Relaxed point defects in Si2ON2 (Cmc21)

Each is one defect in a periodic cell, named by the atoms that it adds and removes. Nearby atoms may have rearranged, and its site needn't be the most stable one. Unless it was free, the lattice is the bulk crystal's, which may come from another functional.

One interstitial Cl atom (ClN32O16Si32, charge -1), loosely relaxed in r2SCAN:
81
Lattice="8.8851 -5.5014 0 -8.8851 -5.5014 0 0 -5.5014 -9.7122" pbc="T T T"
O -4.423 -12.603 -9.503
O 4.413 -12.606 -9.501
O -0.003 -9.803 -9.503
N -2.512 -14.464 -9.002
N 2.503 -14.468 -9.003
N -6.901 -11.697 -8.958
N -1.919 -11.687 -8.963
N 1.91 -11.691 -8.965
N 6.89 -11.692 -8.958
N -2.521 -8.941 -8.967
N 2.517 -8.944 -8.966
Cl -0.002 -13.811 -7.698
Si -1.535 -11.826 -7.272
Si 1.526 -11.834 -7.274
Si -6.076 -9.069 -7.306
Si -2.925 -9.081 -7.292
Si 2.915 -9.086 -7.29
Si 6.067 -9.063 -7.305
Si -1.592 -6.338 -7.296
Si 1.58 -6.34 -7.297
O -4.501 -9.344 -7.084
O 4.492 -9.337 -7.077
O -0.007 -6.652 -7.092
O -0.004 -11.459 -6.81
N -2.505 -13.053 -6.53
N 2.498 -13.059 -6.529
N -6.916 -10.352 -6.523
N 2.121 -10.352 -6.507
N -2.129 -10.343 -6.506
N 6.906 -10.348 -6.524
N -2.508 -7.576 -6.533
N 2.491 -7.581 -6.533
Si -1.583 -10.17 -4.897
Si 1.575 -10.173 -4.898
Si -6.02 -7.416 -4.871
Si -2.876 -7.427 -4.862
Si 2.865 -7.431 -4.864
Si 6.01 -7.413 -4.872
Si -1.58 -4.677 -4.869
Si 1.571 -4.681 -4.867
O -0.004 -9.801 -4.662
O -4.447 -7.104 -4.593
O 4.436 -7.106 -4.599
O -0.004 -4.375 -4.611
N -1.939 -11.683 -4.12
N 1.927 -11.687 -4.119
N -6.406 -8.93 -4.112
N -2.494 -8.928 -4.107
N 2.487 -8.931 -4.106
N 6.399 -8.926 -4.113
N -1.956 -6.181 -4.106
N 1.947 -6.186 -4.106
Si -7.314 -6.331 -2.452
Si 7.303 -6.328 -2.453
Si -2.887 -9.079 -2.449
Si 2.879 -9.083 -2.448
Si -1.578 -6.332 -2.438
Si 1.569 -6.335 -2.438
Si -2.856 -3.576 -2.443
Si 2.848 -3.579 -2.442
O -0.006 -12.136 -2.209
O -4.463 -9.382 -2.207
O 4.456 -9.384 -2.209
O -0.005 -6.652 -2.201
N 2.012 -10.352 -1.7
N -2.02 -10.348 -1.701
N -6.411 -7.581 -1.68
N -2.488 -7.578 -1.686
N 2.479 -7.582 -1.686
N 6.398 -7.577 -1.68
N -1.951 -4.825 -1.679
N 1.944 -4.829 -1.678
O -0.005 -10.067 -0.01
Si -2.844 -7.431 -0.01
Si 2.835 -7.435 -0.01
Si -7.29 -4.715 -0.045
Si -1.575 -4.671 -0.001
Si 1.569 -4.673 0
Si 7.28 -4.711 -0.047
Si -2.897 -1.933 -0.012
Si 2.887 -1.936 -0.013

One interstitial Cl atom (ClN32O16Si32, charge +1), relaxed in r2SCAN:
81
Lattice="8.8851 -5.5014 0 -8.8851 -5.5014 0 0 -5.5014 -9.7122" pbc="T T T"
O 0.005 -15.36 -9.704
Si 2.865 -12.977 -9.694
Si 1.588 -10.223 -9.703
Si 2.848 -7.465 -9.706
O -4.47 -12.599 -9.465
O 4.442 -12.635 -9.459
O 0.023 -9.87 -9.454
N -2.534 -14.427 -9.014
N -1.975 -11.659 -8.988
N 6.957 -11.653 -8.977
N -2.451 -8.896 -8.975
N 2.471 -14.486 -8.928
N -6.963 -11.725 -8.943
N 1.945 -11.732 -8.942
N 2.527 -8.987 -8.944
Si 5.938 -8.981 -7.36
Si 1.556 -11.856 -7.277
Si -1.612 -11.766 -7.314
Si 2.879 -9.153 -7.273
Si -6 -9.123 -7.267
Si -2.854 -9.032 -7.314
Si -1.497 -6.387 -7.348
Si 1.65 -6.382 -7.261
Cl -0.361 -14.726 -7.066
O -0.039 -12.06 -7.053
O -4.414 -9.335 -7.058
O 4.469 -9.515 -7.011
O 0.049 -6.642 -7.001
N -2.589 -13.003 -6.574
N 7.118 -10.196 -6.574
N 2.407 -13.144 -6.513
N -6.786 -10.427 -6.462
N 1.971 -10.377 -6.506
N -1.949 -10.266 -6.546
N 2.536 -7.646 -6.515
N -2.494 -7.502 -6.549
Si -1.566 -10.15 -4.874
Si -6.051 -7.469 -4.853
Si -2.901 -7.413 -4.873
Si 6.014 -7.4 -4.873
Si 1.572 -10.217 -4.841
Si 2.89 -7.493 -4.833
Si 1.655 -4.76 -4.811
O -4.475 -7.102 -4.671
Si -1.513 -4.668 -4.738
O 0.006 -9.837 -4.62
O 4.451 -7.14 -4.573
O 0.064 -4.474 -4.512
N -1.933 -11.672 -4.141
N 1.913 -11.739 -4.098
N -6.374 -8.976 -4.08
N 2.524 -9 -4.09
N -2.512 -8.915 -4.13
N 6.434 -8.908 -4.117
N 1.975 -6.265 -4.067
N -1.986 -6.171 -4.11
Si -2.903 -9.069 -2.461
Si 7.309 -6.311 -2.462
Si 2.899 -9.134 -2.421
Si -7.315 -6.372 -2.423
Si 1.573 -6.399 -2.405
Si -1.574 -6.337 -2.432
Si -2.848 -3.56 -2.434
Si 2.851 -3.624 -2.407
O -0.014 -12.131 -2.18
O -4.457 -9.408 -2.177
O 4.482 -9.416 -2.195
O -0.013 -6.704 -2.203
N 2.032 -10.399 -1.669
N -1.995 -10.317 -1.724
N -6.435 -7.632 -1.652
N -2.536 -7.554 -1.704
N 6.388 -7.549 -1.696
N 1.951 -4.885 -1.66
N -1.902 -4.801 -1.702
N 2.486 -7.642 -1.647
Si 7.304 -4.652 -0.079
Si -2.902 -7.393 -0.04
Si -7.301 -4.72 -0.028
Si -1.548 -4.655 -0.023
Si -2.868 -1.904 -0.028

One interstitial Cl atom (ClN32O16Si32, atomic moments summing to 0.9 μB), loosely relaxed in r2SCAN:
81
Lattice="8.8851 -5.5014 0 -8.8851 -5.5014 0 0 -5.5014 -9.7122" pbc="T T T"
O -0.005 -15.459 -9.626
O -4.44 -12.594 -9.486
O 4.43 -12.595 -9.486
O -0.004 -9.841 -9.475
N -2.537 -14.465 -8.998
N 2.527 -14.465 -8.998
N -6.926 -11.691 -8.969
N -1.933 -11.69 -8.959
N 1.924 -11.691 -8.959
N 6.916 -11.69 -8.969
N -2.507 -8.934 -8.972
N 2.5 -8.935 -8.971
Cl -0.004 -13.958 -7.688
Si -1.615 -11.79 -7.274
Si 1.606 -11.791 -7.275
Si -6.024 -9.075 -7.306
Si -2.891 -9.057 -7.299
Si 2.882 -9.057 -7.298
Si 6.014 -9.074 -7.306
Si -1.589 -6.323 -7.298
Si 1.578 -6.323 -7.298
O -4.455 -9.373 -7.062
O 4.446 -9.369 -7.058
O -0.006 -6.615 -7.07
O -0.004 -11.822 -6.854
N -2.52 -13.056 -6.542
N 2.512 -13.056 -6.542
N -6.893 -10.339 -6.528
N -2.021 -10.299 -6.524
N 2.012 -10.301 -6.524
N 6.882 -10.339 -6.528
N -2.499 -7.562 -6.536
N 2.487 -7.563 -6.536
Si -1.581 -10.163 -4.872
Si 1.573 -10.164 -4.871
Si -6.012 -7.42 -4.867
Si -2.871 -7.417 -4.864
Si 2.862 -7.417 -4.865
Si 6.004 -7.419 -4.867
Si -1.583 -4.675 -4.872
Si 1.574 -4.675 -4.872
O -0.004 -9.83 -4.652
O -4.443 -7.097 -4.606
O 4.434 -7.096 -4.609
O -0.004 -4.357 -4.648
N -1.946 -11.682 -4.126
N 1.938 -11.683 -4.126
N -6.401 -8.929 -4.114
N -2.499 -8.924 -4.11
N 2.491 -8.924 -4.11
N 6.392 -8.928 -4.114
N -1.946 -6.179 -4.107
N 1.938 -6.18 -4.106
Si -7.315 -6.333 -2.457
Si 7.305 -6.333 -2.456
Si -2.886 -9.076 -2.448
Si 2.877 -9.077 -2.448
Si -1.575 -6.332 -2.437
Si 1.566 -6.333 -2.437
Si -2.864 -3.578 -2.443
Si 2.855 -3.579 -2.442
O -0.005 -12.145 -2.211
O -4.458 -9.396 -2.202
O 4.449 -9.396 -2.201
O -0.005 -6.657 -2.188
N -1.987 -10.337 -1.707
N 1.978 -10.338 -1.706
N -6.4 -7.573 -1.688
N -2.498 -7.574 -1.684
N 2.488 -7.575 -1.684
N 6.39 -7.573 -1.688
N -1.948 -4.823 -1.681
N 1.939 -4.824 -1.681
Si -2.869 -7.43 -0.013
Si 2.859 -7.431 -0.014
Si -7.281 -4.702 -0.046
Si -1.576 -4.672 -0.009
Si 1.568 -4.672 -0.009
Si 7.271 -4.701 -0.047
Si -2.884 -1.927 -0.019
Si 2.874 -1.928 -0.02

One interstitial H atom (HN32O16Si32, charge +1), loosely relaxed in r2SCAN:
81
Lattice="8.8851 -5.5014 0 -8.8851 -5.5014 0 0 -5.5014 -9.7122" pbc="T T T"
Si 2.876 -12.943 -9.708
Si -7.31 -10.183 -9.707
Si 1.57 -10.192 -9.701
Si 2.85 -7.433 -9.708
O 0.005 -15.332 -9.468
O -4.462 -12.601 -9.462
O 4.447 -12.606 -9.453
O -0.008 -9.876 -9.408
N -2.499 -14.421 -8.962
N -6.959 -11.697 -8.951
N -1.964 -11.681 -8.969
N 1.953 -11.703 -8.952
N 6.941 -11.668 -8.97
N -2.492 -8.919 -8.973
N 2.487 -8.944 -8.951
N 2.523 -14.458 -8.946
Si -1.542 -11.916 -7.338
Si 1.608 -11.856 -7.283
Si -6.011 -9.115 -7.273
Si 2.86 -9.085 -7.282
Si 5.997 -9.077 -7.295
Si -2.92 -9.009 -7.332
Si -1.576 -6.304 -7.297
Si 1.56 -6.344 -7.279
O 0.018 -12.172 -7.045
O -4.42 -9.484 -7.004
O 4.434 -9.406 -7.034
O -0.017 -6.673 -7.032
H -0.849 -9.805 -6.874
N -1.768 -10.234 -6.589
N 2.524 -13.096 -6.525
N -2.523 -13.044 -6.536
N -6.944 -10.341 -6.518
N 1.932 -10.334 -6.528
N 6.944 -10.299 -6.537
N 2.478 -7.586 -6.519
N -2.52 -7.549 -6.541
Si -2.883 -7.406 -4.857
Si 5.998 -7.426 -4.853
Si -1.57 -4.667 -4.861
Si -1.549 -10.159 -4.773
Si 1.601 -10.187 -4.845
Si -6.019 -7.443 -4.842
Si 2.859 -7.43 -4.849
Si 1.569 -4.687 -4.844
O 0.018 -9.831 -4.62
O -4.45 -7.1 -4.599
O 4.434 -7.09 -4.614
O -0.002 -4.345 -4.609
N -1.953 -11.676 -4.116
N 1.938 -11.699 -4.099
N -6.389 -8.95 -4.092
N -2.517 -8.932 -4.112
N 2.512 -8.946 -4.094
N 6.385 -8.928 -4.109
N -1.943 -6.181 -4.111
N 1.932 -6.198 -4.09
Si -2.896 -9.077 -2.425
Si 2.874 -9.093 -2.418
Si -7.315 -6.339 -2.422
Si -1.574 -6.332 -2.435
Si 1.563 -6.347 -2.417
Si 7.308 -6.325 -2.428
Si -2.874 -3.577 -2.435
Si 2.852 -3.594 -2.416
O -0.01 -12.154 -2.197
O -4.458 -9.421 -2.174
O 4.448 -9.416 -2.175
O -0.011 -6.679 -2.174
N -1.944 -10.309 -1.686
N 1.947 -10.334 -1.667
N -6.404 -7.585 -1.667
N -2.523 -7.562 -1.687
N 2.497 -7.584 -1.664
N 6.377 -7.562 -1.688
N -1.933 -4.813 -1.684
N 1.921 -4.833 -1.662
Si -2.899 -7.423 -0.017
Si -1.574 -4.673 -0.019
Si 7.321 -4.655 -0.01
Si -2.87 -1.898 -0.021

One interstitial H atom (HN32O16Si32, charge -1), relaxed in r2SCAN:
81
Lattice="8.8851 -5.5014 0 -8.8851 -5.5014 0 0 -5.5014 -9.7122" pbc="T T T"
Si -2.888 -12.936 -9.697
Si 2.892 -12.933 -9.698
Si -1.577 -10.18 -9.701
Si 1.582 -10.177 -9.7
Si -2.827 -7.407 -9.693
Si 2.832 -7.403 -9.693
O -4.464 -12.6 -9.468
O 4.471 -12.602 -9.47
O 0.002 -9.881 -9.459
N -7.029 -11.685 -8.975
N 7.035 -11.691 -8.969
N -2.484 -8.93 -8.954
N 2.488 -8.926 -8.954
N -2.493 -14.447 -8.944
N 2.495 -14.441 -8.943
N -1.962 -11.688 -8.95
N 1.97 -11.684 -8.949
H 0.016 -5.3 -7.766
Si -1.577 -11.821 -7.278
Si 1.585 -11.816 -7.277
Si -6.025 -9.102 -7.265
Si 6.026 -9.102 -7.267
Si -2.864 -9.036 -7.276
Si 2.862 -9.024 -7.274
Si -1.355 -6.303 -7.282
Si 1.331 -6.285 -7.293
O 0.004 -12.131 -7.049
O -4.439 -9.39 -7.042
O 4.439 -9.378 -7.037
O -0.007 -7.12 -6.717
N -2.516 -7.514 -6.565
N 2.505 -7.504 -6.568
N -2.483 -13.076 -6.523
N 2.493 -13.071 -6.525
N -6.926 -10.334 -6.485
N -1.948 -10.306 -6.528
N 1.95 -10.3 -6.529
N 6.929 -10.338 -6.49
Si -1.574 -10.159 -4.858
Si 1.577 -10.155 -4.859
Si -6.013 -7.417 -4.856
Si -2.864 -7.399 -4.895
Si 2.864 -7.394 -4.902
Si 6.016 -7.42 -4.856
Si -1.576 -4.676 -4.839
Si 1.58 -4.672 -4.837
O 0.001 -9.862 -4.594
O -4.442 -7.102 -4.607
O 4.445 -7.101 -4.617
O 0.001 -4.367 -4.583
N -1.955 -11.672 -4.106
N 1.959 -11.667 -4.108
N -6.407 -8.912 -4.085
N -2.495 -8.913 -4.112
N 2.497 -8.907 -4.113
N 6.407 -8.919 -4.087
N -1.959 -6.177 -4.08
N 1.964 -6.173 -4.079
Si -2.885 -9.067 -2.442
Si 2.887 -9.062 -2.443
Si -7.3 -6.308 -2.435
Si -1.576 -6.335 -2.417
Si 1.58 -6.33 -2.417
Si 7.304 -6.312 -2.433
Si -2.849 -3.566 -2.419
Si 2.85 -3.561 -2.418
O 0.002 -12.097 -2.204
O -4.46 -9.376 -2.198
O 4.461 -9.376 -2.198
O 0.002 -6.652 -2.179
N -2.007 -10.327 -1.681
N 2.006 -10.322 -1.684
N -6.411 -7.562 -1.663
N -2.5 -7.573 -1.658
N 2.505 -7.568 -1.659
N 6.419 -7.569 -1.662
N -1.944 -4.821 -1.663
N 1.944 -4.817 -1.662
O 0.001 -9.698 -0.013
Si -7.327 -4.656 -0.025
Si 7.331 -4.662 -0.023

One interstitial H atom (HN64O32Si64, atomic moments summing to 0.5 μB), relaxed in r2SCAN:
161
Lattice="-8.8851 0 9.7122 8.8851 0 9.7122 -8.8851 11.0029 0" pbc="T T T"
N -6.389 7.571 0.754
Si -2.872 1.923 2.429
Si -1.578 4.685 2.432
Si -6.022 7.422 2.427
Si -7.307 10.174 2.429
H 0.025 2.064 2.488
O -4.449 7.102 2.67
O -8.884 9.872 2.669
N -1.968 0.671 3.191
N 1.971 0.67 3.193
N -2.493 3.433 3.183
N -6.945 6.182 3.184
N -6.396 8.926 3.187
Si -1.576 0.824 4.858
Si 1.577 0.824 4.859
Si -6.014 3.579 4.855
Si -2.865 3.58 4.857
Si -7.312 6.328 4.858
Si -1.574 6.333 4.854
Si -11.752 9.08 4.858
Si -6.018 9.079 4.858
O 0 1.14 5.092
O -4.439 3.9 5.097
O -8.884 6.651 5.103
O -4.445 9.403 5.1
N -6.384 2.07 5.61
N -2.493 2.071 5.612
N 2.494 2.071 5.613
N -6.94 4.818 5.612
N -1.943 4.824 5.611
N -6.386 7.569 5.613
N -2.498 7.573 5.611
N -10.828 10.319 5.616
N -6.942 10.319 5.616
Si -6.011 1.922 7.282
Si -2.865 1.925 7.285
Si 2.866 1.924 7.285
Si -7.312 4.672 7.285
Si -1.573 4.675 7.283
Si 1.572 4.675 7.283
Si -11.754 7.424 7.285
Si -6.015 7.423 7.286
Si -2.87 7.427 7.283
Si -10.458 10.173 7.287
Si -7.313 10.173 7.287
Si -1.574 10.176 7.282
O -4.438 1.601 7.526
O 4.439 1.601 7.526
O -8.885 4.349 7.528
O -0.001 4.351 7.528
O -4.442 7.101 7.529
O -8.885 9.85 7.532
N -6.931 0.679 8.037
N -1.942 0.683 8.039
N 1.942 0.682 8.04
N -6.387 3.431 8.039
N -2.498 3.435 8.04
N 2.497 3.435 8.039
N -10.829 6.182 8.04
N -6.941 6.182 8.041
N -1.943 6.186 8.037
N 1.944 6.185 8.038
N -11.383 8.933 8.041
N -6.387 8.933 8.041
N -2.498 8.935 8.04
Si -7.307 0.825 9.707
Si -1.572 0.828 9.713
Si 1.573 0.827 9.713
Si 7.308 0.824 9.706
Si -11.753 3.578 9.713
Si -6.017 3.579 9.712
Si -2.869 3.58 9.712
Si 2.87 3.579 9.712
Si -10.458 6.33 9.714
Si -7.312 6.33 9.714
Si -1.572 6.33 9.71
Si 1.573 6.329 9.71
Si -14.9 9.08 9.712
Si -11.754 9.08 9.714
Si -6.016 9.079 9.713
Si -2.87 9.081 9.713
O -8.885 1.134 9.919
O 0 1.152 9.958
O -4.443 3.9 9.957
O 4.444 3.899 9.957
O -8.885 6.652 9.956
O 0.001 6.653 9.956
O -13.327 9.403 9.957
O -4.443 9.402 9.958
N -6.39 2.069 10.469
N -2.496 2.071 10.465
N 2.497 2.07 10.465
N 6.392 2.068 10.469
N -10.829 4.82 10.47
N -6.941 4.82 10.47
N -1.944 4.821 10.466
N 1.944 4.82 10.466
N -11.385 7.57 10.468
N -6.384 7.569 10.469
N -2.495 7.571 10.466
N -15.823 10.321 10.469
N -10.829 10.321 10.467
N -6.942 10.32 10.467
N -1.947 10.322 10.47
Si -6.013 1.923 12.142
Si -2.864 1.926 12.138
Si 2.865 1.925 12.139
Si -7.309 4.685 12.145
Si -1.572 4.674 12.139
Si 1.572 4.673 12.139
Si -11.762 7.43 12.141
Si -6.007 7.43 12.141
Si -2.862 7.423 12.139
Si -10.459 10.177 12.141
Si -7.312 10.177 12.141
Si -1.577 10.174 12.142
O -4.437 1.609 12.38
O 4.438 1.608 12.38
O 0 4.348 12.382
O -8.886 4.412 12.4
O -4.435 7.103 12.383
O -8.885 9.854 12.385
N -1.942 0.685 12.895
N 1.942 0.684 12.896
N -6.392 3.433 12.895
N -2.497 3.435 12.895
N 2.498 3.435 12.895
N -10.847 6.189 12.898
N -6.923 6.188 12.899
N -1.939 6.183 12.896
N -11.389 8.939 12.894
N -6.382 8.939 12.894
N -2.489 8.927 12.899
Si -1.573 0.829 14.568
Si 1.574 0.829 14.569
Si -6.02 3.58 14.569
Si -2.871 3.58 14.567
Si -7.311 6.333 14.567
Si -1.572 6.328 14.57
Si -11.757 9.082 14.568
Si -6.013 9.081 14.568
O 0 1.153 14.812
O -4.445 3.901 14.809
O -8.885 6.655 14.81
O -4.44 9.403 14.812
N -2.5 2.07 15.322
N -6.942 4.823 15.323
N -1.946 4.819 15.324
N -6.386 7.573 15.324
N -2.497 7.569 15.325
N -10.83 10.322 15.321
N -6.94 10.321 15.321
Si -2.873 1.923 16.993
Si -1.573 4.673 16.997
Si -6.015 7.426 16.996
Si -7.311 10.176 16.994
O -4.442 7.101 17.241
O -8.885 9.854 17.237
N -1.954 0.68 17.748
N -2.499 3.431 17.751
N -6.386 8.935 17.752

One interstitial F atom (FN32O16Si32, charge -1), loosely relaxed in r2SCAN:
81
Lattice="8.8851 -5.5014 0 -8.8851 -5.5014 0 0 -5.5014 -9.7122" pbc="T T T"
Si 2.821 -12.909 -9.691
Si 1.557 -10.146 -9.692
O -0.028 -15.464 -9.54
O -4.424 -12.587 -9.504
O 4.407 -12.603 -9.486
O -0.019 -9.804 -9.497
N -2.564 -14.489 -9.022
N 2.445 -14.421 -8.956
N -6.91 -11.669 -8.952
N -1.921 -11.699 -9.007
N 6.908 -11.72 -8.979
N -2.545 -8.965 -8.992
N 1.91 -11.657 -8.92
N 2.506 -8.911 -8.947
F -0.44 -13.404 -7.981
Si -1.353 -12.038 -7.364
Si -2.885 -9.166 -7.308
Si -6.052 -9.068 -7.289
Si 6.076 -9.086 -7.318
Si 2.936 -9.032 -7.278
Si -1.585 -6.379 -7.314
Si 1.571 -6.322 -7.289
Si 1.62 -11.753 -7.22
O -4.484 -9.402 -7.071
O 4.499 -9.34 -7.055
O 0.001 -6.688 -7.086
O 0.103 -11.673 -6.666
N -1.999 -10.418 -6.587
N 6.94 -10.369 -6.558
N -2.497 -7.628 -6.561
N -2.444 -13.11 -6.529
N 2.481 -13.067 -6.521
N -6.974 -10.309 -6.528
N 2.128 -10.283 -6.479
N 2.518 -7.534 -6.522
Si -1.552 -10.221 -4.951
Si 1.588 -10.142 -4.862
Si -2.866 -7.474 -4.891
Si -6.023 -7.415 -4.854
Si 6.034 -7.433 -4.892
Si -1.596 -4.701 -4.884
Si 1.551 -4.661 -4.857
Si 2.885 -7.399 -4.847
O 0.009 -9.804 -4.647
O -4.44 -7.138 -4.627
O 4.462 -7.089 -4.615
O -0.026 -4.37 -4.606
N -1.909 -11.714 -4.129
N 1.964 -11.657 -4.095
N -2.492 -8.982 -4.146
N 6.365 -8.96 -4.126
N -6.431 -8.914 -4.094
N 2.486 -8.892 -4.078
N -1.957 -6.215 -4.133
N 1.962 -6.155 -4.091
Si -2.872 -9.108 -2.478
Si -1.589 -6.344 -2.458
Si 7.312 -6.345 -2.458
Si -2.879 -3.588 -2.452
Si 2.856 -9.058 -2.415
Si -7.31 -6.317 -2.432
Si 1.564 -6.311 -2.424
Si 2.857 -3.572 -2.429
O 0.004 -12.157 -2.192
O -4.455 -9.41 -2.23
O 4.429 -9.383 -2.18
O -0.01 -6.64 -2.215
N -1.974 -10.351 -1.705
N 1.951 -10.315 -1.671
N -6.389 -7.562 -1.673
N -2.5 -7.598 -1.717
N 2.464 -7.555 -1.654
N 6.383 -7.585 -1.694
N -1.963 -4.835 -1.703
N 1.942 -4.81 -1.654
Si -2.848 -7.441 -0.032
Si -7.329 -4.676 -0.005
Si -1.593 -4.693 -0.018
Si 7.275 -4.711 -0.034
Si -2.905 -1.951 -0.02
Si 2.889 -1.907 -0.005

One interstitial F atom (FN64O32Si64, charge +1), loosely relaxed in r2SCAN:
161
Lattice="-8.8851 0 9.7122 8.8851 0 9.7122 -8.8851 11.0029 0" pbc="T T T"
N -6.379 7.562 0.751
Si -2.954 2.022 2.362
Si -6.003 7.411 2.422
Si -7.264 10.171 2.429
F -0.612 1.454 2.668
O -4.433 7.086 2.664
O -8.859 9.858 2.689
N 1.988 0.666 3.195
N -1.824 0.756 3.153
N -2.523 3.454 3.169
N -6.928 6.174 3.182
N -6.373 8.919 3.184
Si -1.561 6.339 4.845
Si 1.621 0.815 4.865
Si -6.022 3.57 4.857
Si -2.88 3.604 4.857
Si -7.306 6.324 4.853
Si -11.769 9.073 4.866
Si -6.002 9.065 4.859
Si -1.532 0.847 4.99
O 0.031 1.141 5.124
O -4.448 3.898 5.107
O -8.877 6.663 5.095
O -4.436 9.404 5.102
N -6.381 2.058 5.605
N -2.503 2.083 5.612
N 2.517 2.067 5.615
N -6.947 4.809 5.605
N -1.938 4.824 5.6
N -6.375 7.557 5.61
N -2.491 7.573 5.6
N -10.84 10.326 5.607
N -6.932 10.306 5.612
Si -6.013 1.916 7.279
Si -2.876 1.936 7.304
Si 2.873 1.92 7.29
Si -7.311 4.667 7.282
Si -1.568 4.681 7.279
Si 1.573 4.666 7.283
Si -11.756 7.423 7.283
Si -6.007 7.416 7.284
Si -2.865 7.426 7.271
Si -10.46 10.171 7.3
Si -7.307 10.165 7.285
Si -1.571 10.177 7.266
O -4.439 1.597 7.525
O 4.445 1.601 7.533
O -8.884 4.346 7.524
O -0.001 4.342 7.523
O -4.433 7.098 7.528
O -8.888 9.848 7.512
N -6.92 0.667 8.031
N -1.929 0.694 8.029
N 1.949 0.672 8.036
N -6.387 3.424 8.035
N -2.504 3.447 8.035
N 2.497 3.426 8.045
N -10.819 6.189 8.028
N -6.933 6.174 8.036
N -1.933 6.192 8.03
N 1.948 6.174 8.037
N -11.394 8.939 8.033
N -6.386 8.925 8.04
N -2.502 8.94 8.026
Si -7.3 0.825 9.695
Si -1.561 0.839 9.712
Si 1.581 0.819 9.71
Si 7.322 0.842 9.671
Si -11.756 3.603 9.679
Si -6.016 3.575 9.708
Si -2.87 3.594 9.712
Si 2.871 3.572 9.714
Si -10.448 6.342 9.7
Si -7.307 6.324 9.708
Si -1.562 6.34 9.703
Si 1.579 6.323 9.709
Si -14.899 9.072 9.707
Si -11.76 9.087 9.711
Si -6.015 9.075 9.712
Si -2.878 9.084 9.688
O -8.879 1.161 9.875
O 0.012 1.159 9.954
O -4.444 3.905 9.955
O 4.446 3.902 9.962
O -8.877 6.658 9.953
O 0.008 6.66 9.957
O -13.331 9.411 9.956
O -4.441 9.414 9.958
N 6.374 2.075 10.44
N -6.386 2.062 10.466
N -2.488 2.083 10.457
N 2.52 2.054 10.47
N -10.824 4.825 10.452
N -6.945 4.812 10.464
N -1.945 4.838 10.463
N 1.944 4.81 10.465
N -11.379 7.576 10.457
N -6.375 7.562 10.464
N -2.482 7.592 10.466
N -15.831 10.317 10.464
N -10.827 10.329 10.454
N -6.942 10.313 10.467
N -1.932 10.333 10.45
Si -5.999 1.924 12.136
Si -2.856 1.935 12.132
Si 2.852 1.901 12.147
Si -10.448 4.695 12.123
Si -7.311 4.666 12.137
Si -1.562 4.686 12.133
Si 1.58 4.668 12.139
Si -11.751 7.431 12.13
Si -6.019 7.418 12.139
Si -2.879 7.424 12.129
Si -1.523 10.069 12.074
Si -10.459 10.181 12.131
Si -7.321 10.163 12.138
O 4.446 1.527 12.415
O -4.428 1.613 12.377
O -8.888 4.345 12.383
O 0.007 4.351 12.385
O -4.442 7.108 12.388
O -8.891 9.842 12.378
N -1.932 0.693 12.882
N 1.935 0.669 12.898
N -6.39 3.424 12.896
N -2.494 3.449 12.884
N 2.515 3.421 12.889
N -10.818 6.192 12.884
N -6.937 6.173 12.892
N -1.93 6.207 12.883
N -11.391 8.942 12.882
N -6.391 8.927 12.892
N -2.518 8.968 12.891
Si -1.57 0.835 14.556
Si 1.567 0.818 14.572
Si -6.009 3.579 14.567
Si -2.866 3.589 14.555
Si -7.306 6.321 14.565
Si -1.561 6.337 14.559
Si -11.75 9.084 14.557
Si -6.026 9.072 14.565
O 0 1.159 14.815
O -4.438 3.914 14.802
O -8.876 6.653 14.809
O -4.447 9.41 14.803
N -2.501 2.076 15.307
N -6.941 4.812 15.323
N -1.938 4.831 15.309
N -6.378 7.561 15.318
N -2.492 7.578 15.318
N -10.824 10.325 15.309
N -6.949 10.31 15.321
Si -2.876 1.93 16.976
Si -1.564 4.681 16.979
Si -6.014 7.415 16.993
Si -7.311 10.164 16.995
O -4.439 7.092 17.233
O -8.887 9.854 17.24
N -1.957 0.683 17.73
N -2.499 3.442 17.73
N -6.387 8.922 17.749
